Relaxed surfaces of Sr4GeTi3O12 (Im-3m)

Miller indices refer to the conventional cell with roughly a = 7.8 Å. A slab's termination, or an adsorbate's site, needn't be the most stable one. Unless it was free, the lattice is the bulk crystal's, which may come from another functional.

A (211) slab (4 Ge, 48 O, 16 Sr and 12 Ti atoms), relaxed in r2SCAN with the first 24 atoms held:
80
Lattice="6.7208 0 0 0 10.9751 0 0 0 28.0864" pbc="T T F"
O 5.582 1.349 12.479
O 5.601 4.116 12.466
O 5.601 6.859 12.466
O 5.582 9.626 12.479
Sr 1.12 0 13.258
Ge 4.481 0 13.258
O 1.12 2.744 13.258
Sr 1.12 5.488 13.258
Ti 4.481 5.488 13.258
O 1.12 8.231 13.258
O 3.379 1.349 14.036
O 3.36 4.116 14.05
O 3.36 6.859 14.05
O 3.379 9.626 14.036
O 5.582 0 14.815
Ti 2.24 2.744 14.842
Sr 5.601 2.744 14.842
Ti 2.24 8.231 14.842
Sr 5.601 8.231 14.842
O 5.62 5.488 14.869
O 1.12 1.372 15.634
O 1.101 4.139 15.647
O 1.101 6.836 15.647
O 1.12 9.603 15.634
O 5.45 2.912 7.338
O 5.449 8.058 7.339
Sr 0.91 2.932 8.42
Sr 0.91 8.039 8.422
O 0.792 0.009 8.603
Ti 4.362 2.796 8.661
O 0.903 5.487 8.717
Ti 4.36 8.177 8.66
O 3.291 1.35 9.059
O 3.28 9.618 9.05
O 3.268 4.165 9.223
O 3.27 6.805 9.223
Ti 2.059 0 9.79
O 5.583 2.743 10.045
Ge 2.163 5.486 10.023
O 5.579 8.234 10.046
Sr 5.506 0 10.187
Sr 5.592 5.487 10.21
O 1.122 1.396 10.871
O 1.139 4.109 10.933
O 1.139 6.869 10.931
O 1.118 9.582 10.869
O 3.34 5.486 11.598
Ti 0.056 2.724 11.693
Sr 3.326 2.685 11.718
Ti 0.054 8.252 11.694
Sr 3.324 8.29 11.718
O 3.422 10.973 11.7
Sr 3.404 0.001 16.369
Ti 6.674 0.001 16.382
O 3.323 2.75 16.435
Sr 3.43 5.489 16.365
Ge 6.706 5.489 16.393
O 3.323 8.216 16.434
O 5.604 1.358 17.195
O 5.616 4.171 17.204
O 5.624 6.814 17.202
O 5.595 9.63 17.203
Sr 1.192 2.719 17.902
Sr 1.191 8.254 17.904
O 1.171 0.007 18.019
O 1.11 5.489 17.985
Ti 4.637 2.746 18.196
Ti 4.635 8.228 18.198
O 3.436 1.32 18.943
O 3.397 9.617 18.937
O 3.395 4.063 18.99
O 3.417 6.883 18.992
Ti 2.304 5.482 19.409
Ge 2.362 10.971 19.397
O 5.873 2.731 19.455
O 5.87 8.253 19.457
Sr 5.763 5.488 19.627
Sr 5.832 0.002 19.688
O 1.325 0.004 20.725
O 1.198 5.49 20.719

A (100) slab (3 Ge, 36 O, 12 Sr and 9 Ti atoms), relaxed in r2SCAN:
60
Lattice="7.7605 0 0 0 7.7605 0 0 0 27.0408" pbc="T T F"
O 0 0.229 7.738
O 0 3.604 7.663
Sr 1.717 1.869 7.877
Sr 6.043 1.869 7.877
O 3.88 1.823 8.998
Ti 0 4.007 9.379
Ge 0 7.703 9.507
O 1.969 0.032 9.65
O 5.792 0.032 9.65
O 2.014 3.773 9.554
O 5.746 3.773 9.554
O 3.88 5.813 9.734
O 0 5.858 9.682
Ti 3.88 0.019 9.767
O 0 1.906 9.764
Ti 3.88 3.977 9.785
Sr 1.838 5.843 11.536
Sr 5.922 5.843 11.536
O 3.88 0.202 11.555
Sr 1.786 1.984 11.569
Sr 5.975 1.984 11.569
O 3.88 3.763 11.583
O 0 3.929 11.602
O 0 7.726 11.555
Ti 0 0.002 13.52
O 1.96 0.007 13.52
O 5.8 0.007 13.52
Ti 3.88 0.111 13.52
O 0 1.944 13.52
O 3.88 1.995 13.52
Ti 0 3.927 13.52
O 2.007 3.894 13.52
Ge 3.88 3.911 13.52
O 5.753 3.894 13.52
O 0 5.842 13.52
O 3.88 5.799 13.52
O 0 3.929 15.439
O 3.88 0.202 15.486
Sr 1.786 1.984 15.472
Sr 5.975 1.984 15.472
O 3.88 3.763 15.458
Sr 1.838 5.843 15.505
Sr 5.922 5.843 15.505
O 0 7.726 15.486
Ti 3.88 0.019 17.274
O 0 1.906 17.277
Ti 3.88 3.977 17.256
O 3.88 5.813 17.306
O 1.969 0.032 17.391
O 5.792 0.032 17.391
O 0 5.858 17.359
O 2.014 3.773 17.487
O 5.746 3.773 17.487
Ge 0 7.703 17.534
Ti 0 4.007 17.662
O 3.88 1.823 18.043
Sr 1.717 1.869 19.164
Sr 6.043 1.869 19.164
O 0 0.229 19.302
O 0 3.604 19.378

A (211) slab (4 Ge, 48 O, 16 Sr and 12 Ti atoms), relaxed in r2SCAN with the first 30 atoms held:
80
Lattice="6.7208 0 0 0 10.9751 0 0 0 27.2943" pbc="T T F"
O 3.379 1.349 11.647
O 3.379 9.626 11.647
O 3.36 4.116 11.66
O 3.36 6.859 11.66
O 5.582 0 12.425
Ti 2.24 2.744 12.452
Sr 5.601 2.744 12.452
O 5.62 5.488 12.479
Ti 2.24 8.231 12.452
Sr 5.601 8.231 12.452
O 1.12 1.372 13.244
O 1.12 9.603 13.244
O 1.101 4.139 13.258
O 1.101 6.836 13.258
Ti 0 0 14.036
Sr 3.36 0 14.036
O 3.36 2.744 14.036
Ge 0 5.488 14.036
Sr 3.36 5.488 14.036
O 3.36 8.231 14.036
O 5.601 1.372 14.829
O 5.62 4.139 14.815
O 5.62 6.836 14.815
O 5.601 9.603 14.829
O 1.139 0 15.647
Sr 1.12 2.744 15.621
Ti 4.481 2.744 15.621
O 1.101 5.488 15.594
Sr 1.12 8.231 15.621
Ti 4.481 8.231 15.621
Ge 2.144 5.488 7.73
Sr 5.565 0 7.776
O 5.342 2.832 7.85
Sr 5.565 5.488 7.828
O 5.342 8.143 7.85
Ti 2.099 0 7.99
O 1.044 1.425 8.215
O 1.044 9.55 8.215
O 1.075 4.177 8.493
O 1.075 6.798 8.493
Ti 6.592 2.777 9.129
Ti 6.592 8.198 9.129
O 3.418 0 9.236
O 3.407 5.488 9.155
Sr 3.311 2.803 9.398
Sr 3.311 8.172 9.398
O 5.585 1.31 10.078
O 5.612 4.132 10.13
O 5.612 6.843 10.13
O 5.585 9.665 10.078
O 1.157 2.694 10.849
O 1.157 8.281 10.849
Ge 4.505 0 10.911
Sr 1.1 5.488 10.904
Ti 4.52 5.488 10.935
Sr 1.056 0 10.997
O 3.363 1.372 16.377
O 3.363 9.603 16.377
O 3.397 4.079 16.451
O 3.397 6.896 16.451
Sr 5.705 5.488 17.142
Sr 5.606 0 17.196
Ge 2.32 0 17.258
O 5.656 2.75 17.27
O 5.656 8.225 17.27
Ti 2.455 5.488 17.47
O 1.197 1.344 18.01
O 1.197 9.631 18.01
O 1.211 4.101 18.229
O 1.211 6.874 18.229
O 3.516 0 18.6
Ti 0.114 2.701 18.658
O 3.674 5.488 18.696
Ti 0.114 8.275 18.658
Sr 3.545 2.549 18.884
Sr 3.545 8.427 18.884
O 5.744 1.786 19.95
O 5.656 3.274 20.047
O 5.656 7.702 20.047
O 5.744 9.189 19.95

A (411) slab (6 Ge, 72 O, 24 Sr and 18 Ti atoms), relaxed in r2SCAN with the first 44 atoms held:
120
Lattice="10.9751 0 0 -5.4875 11.6408 0 0 0 26.3828" pbc="T T F"
O 1.372 1.293 11.358
O 4.139 1.315 11.366
O 6.836 1.315 11.366
O 9.603 1.293 11.358
Ti 0 2.587 11.816
Ge 5.488 2.587 11.816
Sr -2.744 8.407 11.816
O 0 8.396 11.847
Sr 2.744 8.407 11.816
O 5.488 8.418 11.785
O -1.372 3.88 12.273
O 1.372 3.88 12.273
O 4.139 3.858 12.265
O 6.836 3.858 12.265
Ti 2.744 5.174 12.73
Ti 8.231 5.174 12.73
O -2.744 10.994 12.73
Sr 0 10.994 12.73
O 2.744 10.994 12.73
Sr 5.488 10.994 12.73
O -1.349 6.489 13.195
O 1.349 6.489 13.195
O 4.116 6.467 13.188
O 6.859 6.467 13.188
Sr 2.744 1.94 13.645
Sr 8.231 1.94 13.645
O 5.488 1.951 13.614
Ge 0 7.761 13.645
Ti 5.488 7.761 13.645
O 0 1.929 13.676
O -1.349 9.032 14.094
O 1.349 9.032 14.094
O -4.116 9.054 14.102
O 4.116 9.054 14.102
Sr 0 4.527 14.559
O 2.744 4.527 14.559
Sr 5.488 4.527 14.559
O 8.231 4.527 14.559
Ti -2.744 10.347 14.559
Ti 2.744 10.347 14.559
O 1.349 0.022 15.024
O 4.116 0 15.017
O 6.859 0 15.017
O 9.626 0.022 15.024
O 5.486 2.603 7.375
O -0.003 2.693 7.365
O 0.001 9.974 8.144
O 5.487 9.896 8.249
Ti 5.488 4.041 8.308
Ge 0 4.069 8.34
Sr -2.864 9.795 8.311
Sr 2.864 9.795 8.311
O 4.002 5.109 8.519
O 6.977 5.105 8.517
O -1.391 5.109 8.627
O 1.396 5.105 8.623
Sr 0 0.716 8.973
Sr 5.488 0.71 8.998
O 2.712 0.617 9.06
O 8.263 0.617 9.06
Ti -2.75 6.432 9.157
Ti 2.75 6.432 9.157
O -1.452 7.786 9.302
O 1.449 7.784 9.301
O 4.102 7.765 9.456
O 6.87 7.763 9.455
Ti 0 9.14 9.704
Ge 5.487 9.091 9.888
Sr 2.721 3.154 10.012
O 5.488 3.239 10.01
Sr 8.255 3.155 10.012
O 0.001 3.253 9.99
O -1.392 10.311 10.411
O 1.393 10.31 10.412
O -4.11 10.275 10.481
O 4.111 10.277 10.482
Ti 2.753 0.009 10.823
Ti 8.223 0.009 10.824
O -2.74 5.867 10.874
O 2.739 5.867 10.874
Sr 5.487 5.921 10.923
Sr 0 5.961 10.918
O -0.001 7.114 15.441
Ge 0 1.301 15.496
Ti 5.487 1.291 15.543
Sr -2.762 6.992 15.454
Sr 2.762 6.992 15.454
O 5.487 7.075 15.469
O 1.333 2.622 15.902
O 4.132 2.636 15.939
O 6.84 2.638 15.938
O 9.64 2.62 15.903
Sr 5.487 9.798 16.331
O -2.775 9.682 16.434
O 2.778 9.682 16.434
Sr -0.001 9.769 16.355
Ti 2.74 3.81 16.6
Ti 8.234 3.81 16.6
O -1.318 5.185 16.985
O 1.318 5.186 16.985
O 4.207 5.177 17.004
O 6.77 5.179 17.005
Ti -0.001 6.532 17.175
Ge 5.487 6.5 17.183
O 0 0.693 17.254
O 5.488 0.678 17.306
Sr 2.698 0.556 17.385
Sr 8.276 0.556 17.385
O 4.23 7.711 17.783
O 6.742 7.715 17.781
O -1.283 7.831 17.823
O 1.281 7.834 17.82
Sr -0.001 3.11 18.037
Sr 5.487 3.15 18.067
Ti -2.794 8.838 18.098
Ti 2.792 8.838 18.098
O 2.719 2.98 18.19
O 8.252 2.979 18.189
O -2.831 10.275 19.04
O 2.826 10.275 19.04

A (110) slab (2 Ge, 24 O, 8 Sr and 6 Ti atoms), relaxed in r2SCAN with the first 16 atoms held:
40
Lattice="6.7208 0 0 -2.2403 6.3365 0 0 0 26.3984" pbc="T T F"
O 3.36 0 11.816
Sr 1.12 1.584 11.816
Ti 4.481 1.584 11.816
O -1.12 3.168 11.816
Ti 0 4.752 11.816
Sr 3.36 4.752 11.816
O 5.62 0.779 13.211
O 3.36 2.376 13.188
O 1.12 3.96 13.188
O -1.139 5.558 13.211
Ge 0 0 14.559
Sr 3.36 0 14.559
O 1.101 1.557 14.559
Sr -1.12 3.168 14.559
Ti 2.24 3.168 14.559
O 3.379 4.779 14.559
O 3.39 2.355 8.003
O -0.999 5.459 7.967
Sr 3.329 0.071 8.985
O 0.957 1.71 9.043
Sr 5.523 3.174 8.985
O 3.187 4.865 9.043
Ti -2.097 6.235 9.07
Ge 2.325 3.108 9.173
O 1.002 4.044 10.206
O 5.401 0.934 10.286
O 3.172 2.51 10.65
O -1.251 5.637 10.575
O 5.485 0.874 15.777
O 0.981 4.059 15.805
O -1.27 5.65 16
O 3.219 2.476 16.051
Ti 4.696 1.432 17.335
Sr 1.177 1.543 17.277
Ti 0.197 4.613 17.35
Sr 3.418 4.713 17.277
O 3.225 0.1 17.469
O 5.462 3.262 17.469
O 5.83 0.63 18.374
O 1.337 3.807 18.376

A (110) slab (4 Ge, 48 O, 16 Sr and 12 Ti atoms), relaxed in r2SCAN:
80
Lattice="7.7605 0 0 0 10.9751 0 0 0 26.3751" pbc="T T F"
O 6.335 0 6.914
O 1.937 0 6.971
Ti 0.103 0 7.784
Ge 3.36 0 7.914
Sr 5.856 2.737 7.961
Sr 5.856 8.238 7.961
O 3.943 1.379 8.687
O 3.943 9.596 8.687
O 7.739 1.342 8.945
O 7.739 9.633 8.945
O 4.073 4.061 9.067
O 7.579 4.056 9.086
O 4.073 6.914 9.067
O 7.579 6.919 9.086
Sr 1.935 5.488 9.686
O 5.793 2.558 10.44
O 1.941 2.738 10.427
Ti 0.037 2.853 10.417
Ti 3.848 2.915 10.438
Sr 5.847 5.488 10.426
Ti 0.037 8.122 10.417
Ti 3.848 8.06 10.438
O 1.941 8.237 10.427
O 5.793 8.417 10.44
Sr 5.838 0 10.611
Sr 1.853 0 10.749
O 3.825 1.324 11.781
O 3.877 4.144 11.819
O 7.722 4.084 11.821
O 3.877 6.831 11.819
O 7.722 6.891 11.821
O 3.825 9.651 11.781
O 0.018 1.322 11.875
O 0.018 9.653 11.875
O 5.772 5.488 13.1
Ti 3.901 0 13.172
O 5.837 0 13.196
Ge 7.742 0 13.208
Sr 5.823 2.724 13.176
Sr 1.942 2.763 13.199
Ti 0.021 5.488 13.203
O 1.957 5.488 13.179
Ge 3.862 5.488 13.167
Sr 1.942 8.212 13.199
Sr 5.823 8.251 13.176
O 1.892 0 13.275
O 3.898 4.165 14.5
O 3.898 6.81 14.5
O 7.757 1.343 14.556
O 3.842 1.404 14.554
O 7.705 4.163 14.594
O 7.705 6.812 14.594
O 3.842 9.571 14.554
O 7.757 9.632 14.556
Sr 5.733 5.488 15.626
Sr 1.958 5.488 15.764
Sr 1.966 0 15.949
Ti 7.728 2.572 15.937
O 5.822 2.75 15.948
O 1.913 2.93 15.935
O 1.913 8.045 15.935
O 5.822 8.225 15.948
Ti 7.728 8.403 15.937
Ti 3.917 2.635 15.958
Ti 3.917 8.341 15.958
Sr 5.815 0 16.689
O 0.193 1.426 17.308
O 3.699 1.432 17.289
O 0.193 9.549 17.308
O 3.699 9.543 17.289
O 3.859 4.145 17.43
O 3.859 6.83 17.43
O 0.063 4.108 17.688
O 0.063 6.867 17.688
Sr 1.976 2.75 18.414
Sr 1.976 8.225 18.414
Ge 7.24 5.488 18.461
Ti 3.983 5.488 18.591
O 5.817 5.488 19.404
O 2.455 5.488 19.461
